Relaxed structures: Pm-3m Pd3Sn(111) on P-3m1 SrMg2Bi2(0001)

3 cells of Pd3Sn(111) on 4 of SrMg2Bi2(0001), with [11-2] along [11-20]; the film is strained by −1.9% and −1.9% in the plane and +1.8% along its normal. The learned potential PET-MAD placed the film on the substrate, for up to three pairs of terminations. DFT then relaxed up to 6 Å on each side of the interface, with the rest of the substrate held and the rest of the film rigid, and the same atoms of each slab alone.

The interface (24 Bi, 24 Mg, 45 Pd, 15 Sn and 12 Sr atoms), relaxed in r2SCAN+rVV10:
120
Lattice="9.5916 0 0 -4.7958 8.3066 0 0 0 46.08" pbc="T T F"
Mg 2.395 1.388 6.519
Mg 7.191 1.388 6.519
Mg -0.002 5.541 6.519
Mg 4.793 5.541 6.519
Bi 0 2.771 7.091
Bi 4.796 2.771 7.091
Bi -2.398 6.924 7.091
Bi 2.398 6.924 7.091
Sr 0.004 0.002 9.22
Sr 4.8 0.002 9.22
Sr -2.394 4.156 9.22
Sr 2.402 4.156 9.22
Bi 2.398 1.384 11.249
Bi 7.194 1.384 11.249
Bi 0 5.538 11.249
Bi 4.796 5.538 11.249
Mg 0 2.769 12.21
Mg 4.796 2.769 12.21
Mg -2.398 6.922 12.21
Mg 2.398 6.922 12.21
Mg 2.398 1.384 14.2
Mg 7.194 1.384 14.2
Mg 0 5.538 14.2
Mg 4.796 5.538 14.2
Bi 0 2.769 15.161
Bi 4.796 2.769 15.161
Bi -2.398 6.922 15.161
Bi 2.398 6.922 15.161
Sr 0 0 17.175
Sr 4.796 0 17.175
Sr -2.398 4.153 17.175
Sr 2.398 4.153 17.175
Bi 2.398 1.384 19.188
Bi 7.194 1.384 19.188
Bi 0 5.538 19.188
Bi 4.796 5.538 19.188
Mg 0 2.769 20.149
Mg 4.796 2.769 20.149
Mg -2.398 6.922 20.149
Mg 2.398 6.922 20.149
Mg 2.398 1.384 22.139
Mg 7.194 1.384 22.139
Mg 0 5.538 22.139
Mg 4.796 5.538 22.139
Bi 0 2.769 23.1
Bi 4.796 2.769 23.1
Bi -2.398 6.922 23.1
Bi 2.398 6.922 23.1
Sr 2.424 4.148 25.126
Sr -2.384 4.176 25.119
Sr 0.01 8.296 25.063
Sr 4.787 8.272 25.103
Bi 2.345 1.338 27.027
Bi 7.208 1.436 27.013
Bi 0.088 5.52 27.142
Bi 4.827 5.466 27.468
Mg 4.696 2.578 27.909
Mg -2.257 6.866 27.851
Mg 2.434 7.081 27.91
Mg 0.013 2.729 28.003
Pd -0.641 6.747 30.02
Pd 4.08 6.766 30.049
Pd -0.701 1.228 30.114
Pd 1.76 2.625 30.065
Pd 4.169 4.001 30.084
Pd -3.073 5.458 30.062
Pd 4.103 1.227 30.156
Pd -0.679 4.042 30.176
Pd 1.711 8.213 30.186
Sn 6.58 2.651 30.284
Sn 1.713 5.35 30.3
Sn -3.106 8.236 30.313
Sn 0.137 2.644 32.426
Pd 2.527 1.276 32.546
Pd 4.92 2.641 32.483
Pd 2.554 4.022 32.493
Pd -2.277 4.064 32.512
Pd 0.133 5.428 32.541
Sn 4.936 5.416 32.511
Pd -2.242 6.801 32.454
Pd 2.55 6.807 32.485
Pd -4.678 8.163 32.499
Sn 0.129 8.17 32.499
Pd 7.332 1.265 32.551
Pd 0.936 1.263 34.839
Pd 5.731 1.263 34.839
Pd -1.462 2.648 34.839
Sn 3.334 2.648 34.839
Pd 0.936 4.032 34.839
Pd 5.731 4.032 34.839
Sn -1.462 5.417 34.839
Pd 3.334 5.417 34.839
Pd -3.86 6.801 34.839
Pd 0.936 6.801 34.839
Pd -1.462 8.185 34.839
Sn 3.334 8.185 34.839
Pd -0.656 1.269 37.16
Pd 4.136 1.255 37.159
Pd 1.727 2.65 37.161
Sn 6.533 2.647 37.181
Pd -0.66 4.024 37.159
Pd 4.14 4.038 37.16
Pd -3.069 5.419 37.161
Sn 1.737 5.416 37.181
Pd -0.656 6.807 37.16
Pd 4.136 6.793 37.159
Sn -3.059 8.184 37.181
Pd 1.727 8.188 37.161
Pd 2.536 1.261 39.444
Pd 7.331 1.263 39.447
Pd 4.938 2.648 39.445
Pd -2.26 4.03 39.444
Pd 2.535 4.032 39.447
Pd 0.142 5.417 39.445
Pd -2.261 6.801 39.447
Pd 2.536 6.799 39.444
Pd -4.654 8.186 39.445
Sn 0.138 2.649 39.581
Sn 4.934 5.418 39.581
Sn 0.138 8.187 39.581

The strained slab of Pm-3m Pd3Sn(111) alone (45 Pd and 15 Sn atoms), relaxed in r2SCAN+rVV10:
60
Lattice="9.5916 0 0 -4.7958 8.3066 0 0 0 23.04" pbc="T T F"
Sn 6.549 2.623 6.838
Sn 1.753 5.392 6.838
Sn -3.043 8.161 6.838
Pd -0.641 1.245 6.879
Pd 4.149 1.249 6.896
Pd 1.762 2.628 6.896
Pd -0.646 4.018 6.896
Pd 4.155 4.014 6.879
Pd -3.034 5.396 6.896
Pd -0.641 6.783 6.879
Pd 4.149 6.786 6.896
Pd 1.762 8.165 6.896
Pd 2.556 1.246 9.193
Pd 7.355 1.249 9.194
Sn 0.158 2.63 9.178
Pd 4.955 2.634 9.194
Pd -2.24 4.014 9.193
Pd 2.559 4.018 9.194
Pd 0.16 5.403 9.194
Sn 4.954 5.399 9.178
Pd -2.237 6.787 9.194
Pd 2.556 6.783 9.193
Pd -4.636 8.172 9.194
Sn 0.158 8.168 9.178
Pd 0.958 1.247 11.518
Pd 5.754 1.247 11.518
Pd -1.44 2.631 11.518
Sn 3.356 2.631 11.518
Pd 0.958 4.016 11.518
Pd 5.754 4.016 11.518
Sn -1.44 5.4 11.518
Pd 3.356 5.4 11.518
Pd -3.838 6.785 11.518
Pd 0.958 6.785 11.518
Pd -1.44 8.169 11.518
Sn 3.356 8.169 11.518
Pd 4.158 1.238 13.838
Pd -0.634 1.253 13.84
Pd 1.749 2.633 13.84
Pd -0.637 4.007 13.838
Pd 4.162 4.022 13.84
Pd -3.047 5.402 13.84
Pd -0.634 6.791 13.84
Pd 4.158 6.776 13.838
Pd 1.749 8.171 13.84
Sn 6.555 2.63 13.861
Sn 1.759 5.399 13.861
Sn -3.037 8.168 13.861
Pd 2.558 1.244 16.123
Pd 7.353 1.246 16.126
Pd 4.96 2.632 16.125
Pd -2.238 4.013 16.123
Pd 2.557 4.015 16.126
Pd 0.164 5.401 16.125
Pd -2.238 6.784 16.126
Pd 2.558 6.782 16.123
Pd -4.632 8.17 16.125
Sn 0.16 2.632 16.26
Sn 4.956 5.401 16.26
Sn 0.16 8.17 16.26
